Relaxed structures from a DFT study of Pt (Fm-3m); in shear on (111) along [11-2]

They can include metastable forms, forms that only their symmetry keeps from distorting, and reference structures, such as a clean host or a free molecule. Many lattices were held, and may come from another functional.

The crystal (Pt), relaxed in r2SCAN with its shear strain held at 1.4% and its other strains free:
{"group": "C2/m", "cell": {"a": 4.807, "b": 2.786, "c": 2.805, "beta": 125.52}, "sites": [["Pt", "2a", 0, 0, 0]]}

The crystal (Pt), relaxed in r2SCAN with its shear strain held at 3.5% and its other strains free:
{"group": "C2/m", "cell": {"a": 4.795, "b": 2.779, "c": 2.84, "beta": 126.06}, "sites": [["Pt", "2a", 0, 0, 0]]}

The crystal (Pt), relaxed in r2SCAN with its shear strain held at 7% and its other strains free:
{"group": "C2/m", "cell": {"a": 4.791, "b": 2.764, "c": 2.903, "beta": 127.13}, "sites": [["Pt", "2a", 0, 0, 0]]}

The crystal (Pt), relaxed in r2SCAN with its shear strain held at 10.5% and its other strains free:
{"group": "C2/m", "cell": {"a": 4.786, "b": 2.754, "c": 2.964, "beta": 128.2}, "sites": [["Pt", "2a", 0, 0, 0]]}

The crystal (Pt), relaxed in r2SCAN with its shear strain held at 2.45% and its other strains free:
{"group": "C2/m", "cell": {"a": 4.799, "b": 2.784, "c": 2.822, "beta": 125.77}, "sites": [["Pt", "2a", 0, 0, 0]]}

The crystal (Pt), relaxed in r2SCAN with its shear strain held at 2.98% and its other strains free:
{"group": "C2/m", "cell": {"a": 4.797, "b": 2.782, "c": 2.831, "beta": 125.91}, "sites": [["Pt", "2a", 0, 0, 0]]}

The crystal (Pt), relaxed in r2SCAN with its shear strain held at 5.25% and its other strains free:
{"group": "C2/m", "cell": {"a": 4.792, "b": 2.771, "c": 2.871, "beta": 126.59}, "sites": [["Pt", "2a", 0, 0, 0]]}

The crystal (Pt), relaxed in r2SCAN with its shear strain held at 4.37% and its other strains free:
{"group": "C2/m", "cell": {"a": 4.793, "b": 2.775, "c": 2.855, "beta": 126.31}, "sites": [["Pt", "2a", 0, 0, 0]]}

The crystal (Pt), relaxed in PBEsol with its shear strain held at 1.4% and its other strains free:
{"group": "C2/m", "cell": {"a": 4.78, "b": 2.772, "c": 2.789, "beta": 125.53}, "sites": [["Pt", "2a", 0, 0, 0]]}

The crystal (Pt), relaxed in PBEsol with its shear strain held at 3.5% and its other strains free:
{"group": "C2/m", "cell": {"a": 4.762, "b": 2.77, "c": 2.821, "beta": 126.04}, "sites": [["Pt", "2a", 0, 0, 0]]}

The crystal (Pt), relaxed in PBEsol with its shear strain held at 7% and its other strains free:
{"group": "C2/m", "cell": {"a": 4.753, "b": 2.757, "c": 2.881, "beta": 127.07}, "sites": [["Pt", "2a", 0, 0, 0]]}

The crystal (Pt), relaxed in PBEsol with its shear strain held at 10.5% and its other strains free:
{"group": "C2/m", "cell": {"a": 4.75, "b": 2.745, "c": 2.943, "beta": 128.15}, "sites": [["Pt", "2a", 0, 0, 0]]}

The crystal (Pt), relaxed in PBEsol with its shear strain held at 5.25% and its other strains free:
{"group": "C2/m", "cell": {"a": 4.755, "b": 2.764, "c": 2.85, "beta": 126.53}, "sites": [["Pt", "2a", 0, 0, 0]]}

The crystal (Pt), relaxed in PBEsol with its shear strain held at 4.37% and its other strains free:
{"group": "C2/m", "cell": {"a": 4.758, "b": 2.767, "c": 2.835, "beta": 126.28}, "sites": [["Pt", "2a", 0, 0, 0]]}

The crystal (Pt), relaxed in PBEsol with its shear strain held at 5.84% and its other strains free:
{"group": "C2/m", "cell": {"a": 4.754, "b": 2.761, "c": 2.861, "beta": 126.71}, "sites": [["Pt", "2a", 0, 0, 0]]}

The crystal (Pt), relaxed in RPBE with its shear strain held at 1.4% and its other strains free:
{"group": "C2/m", "cell": {"a": 4.871, "b": 2.824, "c": 2.842, "beta": 125.52}, "sites": [["Pt", "2a", 0, 0, 0]]}

The crystal (Pt), relaxed in RPBE with its shear strain held at 3.5% and its other strains free:
{"group": "C2/m", "cell": {"a": 4.855, "b": 2.821, "c": 2.876, "beta": 126.05}, "sites": [["Pt", "2a", 0, 0, 0]]}

The crystal (Pt), relaxed in RPBE with its shear strain held at 7% and its other strains free:
{"group": "C2/m", "cell": {"a": 4.848, "b": 2.806, "c": 2.938, "beta": 127.09}, "sites": [["Pt", "2a", 0, 0, 0]]}

The crystal (Pt), relaxed in RPBE with its shear strain held at 10.5% and its other strains free:
{"group": "C2/m", "cell": {"a": 4.844, "b": 2.795, "c": 3.001, "beta": 128.17}, "sites": [["Pt", "2a", 0, 0, 0]]}

The crystal (Pt), relaxed in RPBE with its shear strain held at 4.37% and its other strains free:
{"group": "C2/m", "cell": {"a": 4.851, "b": 2.818, "c": 2.891, "beta": 126.29}, "sites": [["Pt", "2a", 0, 0, 0]]}

The crystal (Pt), relaxed in RPBE with its shear strain held at 6.12% and its other strains free:
{"group": "C2/m", "cell": {"a": 4.849, "b": 2.81, "c": 2.922, "beta": 126.82}, "sites": [["Pt", "2a", 0, 0, 0]]}

The crystal (Pt), relaxed in RPBE with its shear strain held at 5.25% and its other strains free:
{"group": "C2/m", "cell": {"a": 4.85, "b": 2.813, "c": 2.907, "beta": 126.55}, "sites": [["Pt", "2a", 0, 0, 0]]}
